Relaxed structures: GaMo on amorphous ZrO2

The learned potential PET-MAD made the oxide and the electrode by melting and quenching. DFT then relaxed the atoms toward forces of 0.1 eV/Å.

A periodic stack of oxide and electrode (Ga35Mo35O84Zr42), relaxed in r2SCAN:
196
Lattice="10.5 0 0 0 10.5 0 0 0 26.267" pbc="T T T"
Zr 3.269 2.77 0.047
Zr 0.962 6.259 0.28
Zr 9.267 9.623 0.585
O 7.893 7.945 0.721
Zr 9.891 2.647 0.79
Zr 6.67 1.325 0.929
O 0.378 4.491 1.062
O 0.105 8.016 1.141
O 0.101 0.667 1.225
O 3.413 0.69 1.16
O 5.12 2.973 1.172
O 7.855 3.097 1.343
O 4.942 8.446 1.28
O 7.597 10.17 1.747
Zr 6.612 4.726 1.767
O 4.735 5.875 1.798
O 2.451 2.852 2.015
O 1.999 6.317 2.144
O 2.427 9.009 2.154
Zr 1.78 0.429 2.388
Zr 6.968 8.279 2.427
Zr 3.747 7.47 2.724
O 7.497 6.209 2.826
O 10.236 2.824 2.923
O 5.859 1.173 2.973
Zr 1.236 4.335 3.085
Zr 0.675 7.876 3.149
Zr 4.289 2.617 3.173
O 8.806 8.338 3.437
O 10.426 5.936 3.534
O 5.912 4.005 3.6
O 0.485 9.894 3.688
O 5.393 8.005 3.897
O 2.871 1.102 3.992
O 3.187 4.308 3.992
O 8.562 0.952 4.15
O 2.396 7.627 4.361
Zr 8.772 6.472 4.571
Zr 6.573 0.916 4.9
Zr 9.562 2.632 4.921
O 0.914 3.6 5.041
O 8.601 4.49 5.022
Zr 9.473 9.856 5.133
O 4.829 2.249 5.184
O 10.309 7.858 5.394
O 7.429 9.51 5.44
Zr 6.443 4.265 5.505
O 6.941 6.416 5.628
Zr 3.346 0.713 5.893
O 7.413 2.472 5.891
O 5.086 10.24 5.934
Zr 2.919 4.128 5.978
Zr 5.807 8.162 5.985
O 10.21 1.032 6.161
Zr 2.022 7.809 6.335
O 4.772 4.704 6.462
O 1.922 9.882 6.499
O 1.929 5.742 6.649
O 3.974 7.801 6.593
O 2.765 2.324 6.967
Ga 0.546 0.268 7.884
Ga 1.631 5.437 8.532
Ga 6.988 7.604 8.723
Ga 8.837 9.418 8.741
Ga 2.44 2.612 8.873
Ga 0.219 7.48 8.98
Ga 4.771 5.702 9.189
Ga 4.872 8.237 9.92
Ga 7.868 1.141 9.976
Ga 10.377 2.367 9.972
Ga 7.481 5.029 9.982
Ga 2.367 8.578 10.049
Mo 10.117 5.13 10.236
Mo 1.753 0.625 10.27
Ga 4.473 0.171 10.393
Ga 5.54 3.45 10.411
Mo 2.865 4.56 10.492
Mo 8.746 7.31 10.731
Ga 10.367 9.482 10.952
Mo 7.102 9.347 11.229
Mo 3.256 2.25 11.493
Ga 6.211 6.636 11.529
Mo 3.547 6.647 11.637
Mo 8.628 3.201 11.694
Mo 0.899 6.869 11.708
Mo 6.093 1.455 11.975
Ga 0.922 3.781 12.099
Ga 8.576 0.655 12.524
Mo 0.535 1.202 12.626
Mo 4.909 8.902 12.659
Ga 4.395 4.159 12.905
Mo 9.542 5.568 12.978
Ga 2.923 0.153 13.058
Mo 7.073 4.383 13.205
Mo 9.575 8.796 13.257
Mo 7.505 7.264 13.608
Ga 2.323 8.099 13.554
Ga 2.233 5.484 13.892
Mo 6.872 9.797 13.989
Mo 4.834 1.598 14.08
Mo 9.696 2.985 14.122
Mo 4.822 6.666 14.064
Mo 2.207 2.67 14.187
Ga 7.312 2.011 14.449
Mo 0.093 7.078 14.848
Ga 1.226 10.145 14.891
Mo 9.131 0.171 15.16
Mo 4.102 9.299 15.229
Ga 8.332 5.334 15.336
Mo 4.144 4.399 15.575
Mo 0.482 4.757 15.746
Mo 8.598 8.23 16.049
Mo 3.242 1.193 16.094
Mo 2.657 7.221 16.119
Mo 6.229 7.081 16.214
Mo 0.405 1.85 16.275
Mo 6.298 10.346 16.346
Ga 5.612 2.418 16.485
Ga 8.202 1.616 17.147
Ga 2.335 3.464 17.111
Ga 6.473 4.653 17.287
Ga 2.373 9.416 17.476
Ga 10.218 9.977 17.513
Ga 9.622 3.646 17.664
Ga 3.971 5.774 17.715
Mo 8.938 6.097 17.717
Mo 0.413 7.442 17.765
Ga 4.781 8.399 17.833
Ga 4.521 0.437 18.203
Mo 1.869 1.263 18.429
O 6.38 3.799 19.101
O 4.38 5.587 19.588
O 8.257 5.889 19.732
O 5.257 0.932 19.927
O 3.142 2.517 19.88
Zr 6.342 6.839 19.893
O 0.945 7.58 19.859
O 7.947 1.733 20.179
O 6.859 8.703 20.246
O 1.749 5.19 20.28
Zr 10.315 5.9 20.347
Zr 0.578 9.596 20.287
Zr 4.835 3.587 20.405
O 1.309 1.026 20.525
Zr 8.037 3.65 20.481
Zr 3.002 6.949 20.533
O 10.128 3.815 20.553
O 2.72 9.098 20.832
Zr 6.991 0.132 20.864
Zr 3.461 0.433 20.912
O 9.178 9.787 20.973
Zr 1.607 3.291 21.109
O 6.378 4.937 21.38
O 4.914 7.32 21.367
O 3.442 4.209 21.856
O 5.604 2.599 22.083
O 9.882 6.317 22.231
O 5.225 10.279 22.256
O 2.621 6.777 22.517
O 2.873 1.395 22.618
O 8.398 3.486 22.617
O 0.646 9.068 22.63
O 7.63 0.479 22.868
Zr 5.386 8.296 23.043
Zr 9.137 9.509 22.992
O 1.093 3.817 23.064
O 7.438 8.234 23.175
Zr 6.156 4.361 23.349
O 10.096 0.82 23.646
Zr 2.837 4.905 23.669
Zr 5.038 1.408 23.77
Zr 9.777 5.048 23.796
O 7.692 5.555 23.872
O 4.779 5.839 23.915
Zr 1.892 8.122 23.909
O 3.698 9.065 23.931
Zr 8.47 2.025 24.049
Zr 1.539 1.026 24.203
O 4.162 3.305 24.316
O 1.218 6.142 24.457
O 6.57 2.606 24.561
O 3.483 1.06 25.049
O 9.181 8.905 24.99
O 9.492 3.414 25.122
Zr 7.749 7.208 25.104
O 5.702 7.905 25.087
O 1.625 9.807 25.217
O 9.55 6.201 25.502
O 5.672 0.31 25.717
O 1.344 2.334 25.716
O 3.008 4.891 25.913
O 2.863 7.588 25.914
O 8.505 1.085 26.052
Zr 4.62 6.397 26.052
Zr 3.809 9.646 26.121
O 6.541 5.62 26.219

A periodic stack of oxide and electrode (Ga35Mo35O84Zr42), relaxed in r2SCAN:
196
Lattice="10.5 0 0 0 10.5 0 0 0 26.9001" pbc="T T T"
O 2.893 8.691 0.098
O 8.092 7.239 0.179
Zr 9.446 3.348 0.404
Zr 7.301 0.874 0.478
O 3.122 0.987 0.5
O 0.324 1.692 0.728
O 0.094 7.075 1.018
O 0.716 4.177 1.086
O 3.01 6.388 1.294
O 5.893 4.759 1.359
O 8.615 4.933 1.461
Zr 9.115 8.52 1.536
O 3.416 3.208 1.631
O 8.425 2.188 1.726
O 5.932 1.266 2.046
O 0.512 9.528 2.018
Zr 2.217 8.266 2.082
Zr 3.924 1.317 2.349
O 8.544 10.336 2.395
Zr 10.421 0.918 2.509
Zr 3.966 4.992 2.45
Zr 0.208 5.558 2.53
O 3.561 9.761 2.529
O 8.255 7.501 3.009
Zr 7.339 4.965 3.117
O 1.818 1.306 3.382
O 5.527 6.022 3.41
O 1.931 4.827 3.466
O 0.87 7.346 3.556
Zr 7.376 1.107 3.703
O 6.61 3.242 3.828
O 3.365 7.594 3.801
O 6.378 9.732 3.849
O 9.375 4.939 3.93
O 9.331 1.719 4.087
O 4.347 1.007 4.415
O 4.145 4.173 4.427
Zr 4.46 9.278 4.355
Zr 7.535 8.218 4.777
O 7.335 5.937 5.077
Zr 2.212 1.037 5.365
Zr 2.188 4.239 5.405
Zr 5.184 5.923 5.432
Zr 1.871 7.442 5.379
O 8.485 9.926 5.366
Zr 5.356 2.751 5.559
O 5.598 7.951 5.577
O 2.833 9.508 5.561
O 7.066 1.624 5.701
O 0.858 2.737 5.704
O 0.724 5.676 5.817
O 0.456 0.203 5.857
Zr 9.198 5.497 5.991
Zr 9.402 1.895 6.122
O 3.208 6.07 6.071
O 8.924 7.577 6.186
O 3.346 2.543 6.258
O 5.665 4.372 6.599
O 8.918 3.696 6.716
Zr 9.783 9.384 6.85
O 0.913 8.133 7.071
O 9.328 0.699 7.816
Ga 2.626 6.035 9.091
Mo 0.662 7.6 9.067
Ga 4.532 4.55 9.202
Ga 9.197 5.671 9.152
Ga 8.668 8.376 9.468
Mo 9.749 0.399 9.809
Ga 1.745 9.888 9.835
Ga 7.831 2.474 10.03
Ga 6.869 5.098 9.971
Ga 0.035 3.01 10.16
Ga 5.999 0.588 10.297
Ga 2.888 2.548 10.381
Mo 0.661 5.755 10.98
Ga 5.646 8.352 11.025
Mo 2.829 7.852 11.188
Mo 5.455 2.974 11.267
Ga 0.07 8.463 11.436
Ga 7.932 9.889 11.501
Mo 3.683 0.14 11.61
Ga 3.314 4.925 11.575
Mo 8.13 7.033 11.579
Mo 1.134 1.027 11.806
Mo 8.678 4.357 11.833
Mo 9.202 1.791 12.286
Mo 5.771 5.808 12.352
Mo 0.986 3.729 12.51
Mo 5.904 0.565 13.015
Mo 3.54 2.394 13.061
Mo 1.875 9.06 13.218
Ga 4.541 8.743 13.338
Mo 6.617 3.31 13.434
Mo 10.258 6.503 13.416
Mo 2.542 6.477 13.512
Mo 7.29 8.285 13.625
Mo 9.692 9.717 13.594
Ga 7.824 5.617 14.162
Mo 9.428 3.458 14.315
Mo 0.933 1.585 14.396
Ga 4.338 4.431 14.378
Ga 7.881 1.123 14.508
Mo 3.368 0.394 14.626
Mo 5.397 6.776 14.804
Mo 1.448 4.37 14.881
Mo 5.383 1.956 15.44
Ga 1.076 7.09 15.628
Mo 6.116 9.631 15.557
Ga 1.074 9.74 15.622
Mo 9.365 8.414 15.78
Mo 3.459 8.559 15.751
Mo 7.617 3.276 16.231
Ga 3.302 5.914 16.152
Mo 9.65 5.271 16.288
Mo 9.391 0.407 16.401
Mo 3.169 3.054 16.411
Ga 7.44 6.987 16.4
Ga 10.48 2.791 16.731
Mo 5.789 4.954 16.677
Ga 1.851 1.054 17.234
Mo 4.453 0.004 17.332
Ga 7.074 1.051 17.461
Ga 5.226 7.755 17.511
Ga 1.342 4.793 17.676
Ga 7.742 9.223 17.811
Ga 5.2 2.554 18.135
Ga 10.297 6.863 18.196
Ga 2.527 8.268 18.168
Ga 0.257 9.914 18.341
Ga 8.002 4.548 18.435
Ga 3.776 4.705 18.405
Ga 6.076 6.139 19.198
O 7.614 8.679 19.645
O 4.205 9.988 19.587
O 5.377 2.744 20.082
O 8.252 3.639 20.226
O 3.519 4.871 20.291
Zr 2.103 6.453 20.442
O 0.907 4.828 20.465
Zr 9.536 8.522 20.457
Zr 5.641 8.858 20.543
Zr 2.533 9.834 20.9
O 3.763 7.663 21.02
O 9.518 10.467 20.991
O 9.078 6.472 21.109
O 1.052 8.207 21.14
Zr 3.648 3.038 21.218
O 2.356 1.407 21.251
Zr 9.689 4.57 21.287
Zr 6.658 3.245 21.624
O 6.719 10.286 21.654
O 4.152 9.69 22.24
O 6.099 7.579 22.339
O 5.212 4.366 22.418
O 4.987 2.011 22.491
O 2.086 6.389 22.645
O 9.133 8.482 22.618
Zr 8.604 0.061 22.715
O 8.045 4.595 22.803
Zr 7.87 6.742 22.812
O 1.382 10.047 22.789
O 0.064 3.499 22.857
O 7.601 2.011 22.987
O 2.688 3.336 23.087
Zr 4.077 7.494 23.09
Zr 5.581 0.194 23.346
Zr 1.324 1.502 23.304
Zr 0.816 8.062 23.412
O 9.887 1.217 23.806
O 10.264 6.101 23.775
Zr 1.52 4.806 24.098
Zr 8.924 3.116 24.255
Zr 4.624 3.427 24.289
O 7.306 9.956 24.27
O 3.937 5.926 24.377
O 2.622 8.263 24.44
O 4.956 9.001 24.58
O 7.716 6.98 24.739
O 4.818 1.382 24.902
O 2.18 1.093 25.057
O 10.34 8.385 25.133
O 6.127 4.167 25.295
O 0.401 3.308 25.373
O 3.041 3.85 25.591
O 1.432 6.042 25.724
O 8.764 4.712 25.78
Zr 9.834 6.66 25.849
Zr 6.757 8.628 25.799
Zr 3.647 10.279 25.855
O 8.21 2.128 25.994
Zr 3.286 6.873 26.126
O 5.444 6.991 26.43
Zr 6.829 5.478 26.652
Zr 2.009 2.67 26.839
O 5.661 10.153 26.759
O 8.225 9.688 26.886

A periodic stack of oxide and electrode (Ga35Mo35O84Zr42), relaxed in r2SCAN:
196
Lattice="10.5 0 0 0 10.5 0 0 0 26.008" pbc="T T T"
Zr 4.135 0.173 0.056
O 2.503 1.786 0.227
O 1.178 7.719 0.223
Zr 6.963 9.068 0.159
O 9.008 2.829 0.343
Zr 7.138 1.872 0.444
Zr 3.487 3.841 0.376
O 9.155 8.376 0.547
O 5.247 5.004 0.584
O 0.308 0.421 0.831
O 4.979 2.054 0.786
O 7.751 5.338 1.077
O 2.536 5.532 1.145
O 8.058 0.17 1.181
O 2.888 9.7 1.336
O 10.274 5.441 1.416
O 5.538 9.979 1.445
O 0.72 3.039 1.708
Zr 2.514 7.695 1.76
O 7.079 7.779 1.96
Zr 9.061 7.042 2.075
Zr 1.883 1.348 2.22
Zr 9.018 3.783 2.245
O 4.493 7.458 2.166
O 6.974 2.928 2.287
Zr 6.05 6.052 2.269
O 3.32 3.297 2.399
Zr 9.379 10.443 2.725
Zr 1.573 4.625 2.857
Zr 5.151 2.154 3.064
O 1.345 6.755 3.116
O 9.368 1.902 3.226
Zr 4.753 9.377 3.248
O 3.593 0.693 3.328
O 0.845 10.486 3.347
O 8.17 5.583 3.371
O 9.571 8.423 3.411
O 6.05 0.505 3.876
O 10.278 4.306 3.943
O 2.892 8.698 3.942
O 1.677 2.278 4.204
O 5.564 5.807 4.178
O 2.463 5.055 4.678
O 8.594 10.301 4.693
O 4.932 3.005 4.803
O 5.586 8.716 5.044
Zr 1.983 0.097 5.073
Zr 1.938 7.152 5.075
Zr 10.18 2.468 5.159
Zr 8.791 5.474 5.339
O 8.286 3.396 5.397
O 7.851 7.3 5.434
O 10.433 6.635 5.607
Zr 9.446 8.582 5.643
Zr 6.818 10.296 5.707
Zr 2.998 3.468 5.849
O 1.04 8.88 5.785
Zr 5.662 6.698 5.916
O 0.42 0.852 6.133
O 3.22 1.287 6.24
O 3.608 7.258 6.246
Zr 6.368 3.376 6.33
O 1.005 3.418 6.414
O 4.59 4.693 6.564
O 7.125 5.278 6.647
O 6.513 1.429 6.679
O 8.172 9.405 7.054
Ga 3.762 0.581 7.947
Mo 0.938 1.954 8.025
Ga 3.461 7.963 8.037
Ga 9.13 3.012 8.472
Mo 4.366 4.894 8.594
Mo 7.354 4.941 8.911
Ga 8.987 6.935 8.855
Ga 7.53 9.141 8.913
Ga 1.898 4.237 8.96
Ga 5.729 7.122 9.048
Ga 10.158 0.212 9.317
Ga 5.611 2.808 9.348
Mo 4.892 9.622 9.683
Mo 2.276 9.552 9.79
Mo 2.677 1.681 10.005
Ga 0.649 7.262 9.955
Mo 3.083 6.446 10.119
Ga 6.997 0.694 10.185
Ga 0.203 2.661 10.539
Ga 9.206 5.407 10.833
Mo 7.834 3.174 10.877
Mo 9.465 8.961 11.044
Ga 3.657 3.943 11.112
Mo 5.848 5.173 11.054
Mo 7.393 7.407 11.182
Mo 1.266 5.1 11.499
Ga 4.772 7.881 11.582
Mo 5.295 1.885 11.827
Ga 0.877 0.342 11.886
Ga 3.497 10.403 11.948
Mo 8.761 0.915 12.113
Mo 1.637 8.227 12.217
Mo 6.728 9.722 12.574
Mo 2.331 2.423 12.784
Mo 9.796 3.582 12.762
Mo 3.325 6.094 12.916
Mo 10.221 6.639 12.991
Mo 7.711 5.186 13.077
Ga 7.174 2.642 13.525
Mo 9.969 9.381 13.617
Mo 5.699 6.61 13.674
Mo 4.697 3.762 13.761
Ga 7.974 7.725 13.873
Mo 4.709 0.714 14.062
Ga 3.93 8.486 14.244
Mo 1.438 4.425 14.297
Mo 2.067 10.303 14.267
Mo 0.137 1.741 14.509
Ga 8.116 0.559 14.637
Mo 1.501 7.602 14.919
Mo 6.253 9.322 15.12
Ga 9.357 4.885 15.162
Mo 2.965 2.314 15.371
Mo 6.517 4.539 15.406
Mo 3.388 5.76 15.437
Mo 6.003 2 15.971
Ga 9.581 7.455 15.955
Ga 0.123 9.814 16.157
Ga 8.566 2.695 16.33
Ga 5.672 6.835 16.384
Mo 0.703 3.198 16.456
Ga 4.22 0.095 16.677
Ga 1.054 5.803 16.781
Ga 4.373 3.895 17.035
Ga 3.48 8.081 16.976
Ga 1.842 0.858 17.167
Ga 7.704 10.449 17.184
Ga 7.631 7.87 17.447
Ga 9.914 1.233 18.049
Ga 6.117 1.963 18.415
O 1.178 5.883 18.766
O 3.834 4.363 18.987
O 2.181 9.332 19.452
Zr 4.23 9.682 19.644
O 4.657 1.32 19.669
O 6.513 3.344 19.716
Zr 3.041 6.143 19.656
O 9.804 7.979 19.718
O 6.202 9.361 19.825
O 9.226 4.43 20.046
Zr 0.413 9.728 20.053
O 4.285 7.54 20.347
Zr 7.697 8.195 20.329
Zr 10.44 6.132 20.375
Zr 4.53 3.16 20.493
O 6.61 6.162 20.484
Zr 10.296 2.713 20.678
O 0.998 1.155 21.006
Zr 7.485 4.485 21.13
O 1.643 6.848 21.185
O 8.797 9.803 21.318
O 0.958 4.172 21.458
O 3.768 5.103 21.499
O 8.871 6.563 21.706
O 3.785 10.038 21.723
O 8.792 2.371 21.917
Zr 5.193 6.529 21.992
O 1.038 9.389 21.962
O 3.436 2.423 22.105
O 5.892 3.439 22.073
O 6.58 8.193 22.367
O 6.403 0.679 22.612
Zr 2.188 0.58 22.655
Zr 8.391 0.49 22.805
Zr 1.881 7.85 23.022
Zr 2.249 3.979 23.128
O 6.797 5.594 23.116
O 3.952 7.722 23.086
Zr 5.159 9.53 23.188
O 1.339 2.203 23.635
Zr 5.317 2.295 23.584
Zr 8.34 7.274 23.555
O 1.823 5.934 23.783
O 3.998 0.716 24.014
O 10.427 7.688 23.99
O 8.336 9.283 24.24
O 1.812 9.67 24.286
O 9.838 0.787 24.377
O 3.974 3.73 24.369
O 9.052 5.604 24.689
O 6.752 3.149 24.787
O 4.989 9.003 25.141
O 6.396 0.53 25.159
O 6.939 7.217 25.156
O 1.356 4.05 25.258
Zr 6.963 5.157 25.253
Zr 10.402 9.442 25.254
Zr 0.467 5.949 25.415
Zr 0.405 2.176 25.596

A periodic stack of oxide and electrode (Ga35Mo35O84Zr42), relaxed in r2SCAN:
196
Lattice="10.5 0 0 0 10.5 0 0 0 26.961" pbc="T T T"
Zr 3.829 9.727 0.042
O 6.343 4.308 0.143
Zr 7.527 9.082 0.092
Zr 8.05 5.648 0.16
O 8.323 0.442 0.258
O 8.931 3.514 0.264
O 2.661 6.15 0.294
Zr 7.183 2.307 0.384
Zr 4.708 6.091 0.579
O 0.241 1.724 0.995
O 8.787 7.642 1.115
O 0.883 4.209 1.212
O 4.245 8.127 1.321
O 2.938 0.311 1.399
O 0.254 9.515 1.355
O 5.677 1.835 1.734
O 3.908 4.528 1.897
O 0.791 7.064 1.947
O 6.513 9.424 1.982
O 8.517 5.089 2.138
O 6.005 6.452 2.183
O 8.091 2.202 2.325
Zr 9.749 3.384 2.303
Zr 2.05 5.496 2.277
Zr 1.306 0.557 2.467
Zr 4.435 2.805 3.032
Zr 9.927 8.269 3.028
Zr 7.098 0.58 3.16
Zr 5.207 8.216 3.172
O 8.931 10.056 3.366
O 2.646 1.901 3.459
O 0.08 1.935 3.626
Zr 7.22 5.599 3.592
O 3.294 6.79 3.648
O 0.552 4.554 3.672
O 0.926 9.694 4.033
O 5.823 4.098 4.055
O 8.472 7.186 4.11
O 5.514 1.475 4.317
O 3.895 9.267 4.501
O 6.471 9.482 4.511
O 3.228 4.038 4.646
O 0.502 7.194 4.687
Zr 1.419 3.058 4.846
O 8.361 4.396 4.849
O 5.911 6.867 4.792
O 8.053 1.473 5.006
Zr 9.777 0.445 5.149
Zr 2.325 8.038 5.068
Zr 4.38 5.515 5.407
Zr 9.871 5.648 5.534
Zr 6.764 2.965 5.692
Zr 5.156 10.355 5.912
Zr 7.567 8.164 5.985
O 0.615 1.648 6.163
O 9.047 9.436 6.154
O 0.614 4.285 6.314
O 3.119 6.714 6.286
O 5.598 4.51 6.658
O 5.744 1.594 6.834
O 8.671 6.643 6.751
O 6.085 9.049 7.003
Ga 0.305 2.798 7.826
Ga 8.208 3.682 8.3
Ga 5.105 1.611 8.71
Ga 5.631 4.715 8.705
Ga 2.708 0.855 8.879
Ga 2.258 8.721 8.852
Ga 9.359 6.096 9.21
Ga 1.115 5.03 9.371
Ga 3.509 3.524 9.496
Ga 3.714 6.337 9.644
Ga 10.053 8.773 9.747
Ga 6.882 0.689 10.084
Mo 1.198 2.62 10.247
Ga 8.948 2.298 10.332
Mo 7.531 4.78 10.562
Mo 1.047 7.022 11.008
Mo 1.466 10.235 10.992
Ga 6.366 8.745 11.166
Mo 8.658 7.204 11.436
Mo 3.466 8.219 11.45
Mo 8.834 10.225 11.408
Ga 4.391 0.245 11.48
Ga 5.271 3.711 11.701
Mo 9.919 4.453 11.709
Mo 2.509 4.949 11.67
Mo 2.886 2.326 12.106
Mo 5.313 6.517 12.139
Mo 0.151 1.631 12.287
Mo 7.574 2.633 12.601
Mo 0.301 8.828 12.762
Ga 6.832 0.157 13.009
Ga 7.603 5.452 13.129
Mo 2.712 10.173 13.47
Mo 10.132 6.286 13.622
Mo 2.579 7.155 13.584
Mo 7.811 8.175 13.648
Ga 4.07 4.678 13.779
Mo 5.015 9.045 13.817
Mo 4.813 1.628 13.922
Mo 9.363 0.4 14.014
Mo 1.479 4.314 13.99
Mo 9.302 3.394 14.262
Mo 6.454 3.636 14.584
Mo 1.38 1.848 14.705
Mo 5.504 6.661 14.68
Mo 1.188 9.808 15.383
Mo 7.332 1.194 15.465
Mo 9.214 8.814 15.572
Mo 8.388 5.8 15.654
Mo 0.962 7.022 15.656
Ga 3.332 3.155 15.76
Ga 3.347 8.404 15.79
Mo 3.892 0.525 16.034
Mo 0.106 4.468 16.234
Mo 3.389 5.734 16.241
Mo 9.801 1.425 16.423
Ga 7.036 7.892 16.487
Ga 8.128 3.421 16.794
Ga 5.654 2.442 17.034
Ga 6.041 5.164 16.969
Ga 1.662 0.845 17.421
Ga 5.807 10 17.412
Ga 4.834 7.501 17.624
Ga 9.679 6.843 17.653
Ga 0.118 9.253 17.75
Ga 8.218 10.421 17.922
Ga 1.523 5.659 18.036
Ga 0.597 2.978 18.346
Ga 3.707 4.106 18.285
Ga 3.663 1.603 18.627
O 0.665 3 20.316
O 0.664 9.993 20.283
O 7.789 2.494 20.37
O 7.862 5.983 20.49
O 3.326 1.248 20.569
O 5.94 0.233 20.736
Zr 7.843 0.546 20.794
O 5.533 7.971 20.91
O 3.067 8.054 20.873
O 5.325 4.506 21.068
O 0.387 6.582 21.064
Zr 1.131 1.221 21.225
Zr 7.362 4.178 21.203
O 2.819 4.88 21.313
Zr 1.123 8.428 21.357
Zr 4.346 9.826 21.489
Zr 0.796 4.731 21.55
Zr 4.244 6.431 21.591
Zr 7.384 7.473 21.579
O 8.509 9.167 21.619
Zr 3.949 3.054 21.685
O 9.734 1.246 22.053
O 9.237 4.318 22.367
O 2.416 10.005 22.445
O 2.052 2.502 22.646
O 5.979 6.475 22.912
O 4.568 1.447 22.956
O 7.43 0.56 23.099
O 6.906 3.388 23.055
O 3.339 7.04 23.331
O 0.427 8.831 23.284
O 5.029 9.256 23.348
O 8.574 7.233 23.364
O 1.01 5.237 23.517
Zr 8.698 2.255 23.587
O 4.065 4.002 23.596
Zr 8.953 9.407 23.709
Zr 9.491 5.567 24.124
Zr 2.434 8.923 24.277
Zr 5.768 0.549 24.459
Zr 2.983 2.163 24.532
Zr 5.657 7.578 24.612
O 9.519 0.618 24.685
O 9.831 3.484 24.734
Zr 5.904 3.962 24.779
Zr 2.667 5.698 24.844
O 7.133 9.092 24.849
O 3.494 0.152 25.03
O 7.661 5.198 25.047
O 1.398 7.209 25.138
O 7.234 2.156 25.249
O 4.751 5.666 25.441
O 4.816 2.336 25.479
O 1.258 1.562 25.597
O 2.261 3.869 25.6
O 3.963 8.121 25.591
O 9.497 8.837 25.908
O 9.919 5.903 26.206
O 1.625 9.389 26.215
Zr 0.469 3.282 26.387
Zr 10.413 0.197 26.492
O 5.697 10.308 26.483
O 6.521 7.181 26.586
Zr 0.45 7.667 26.932
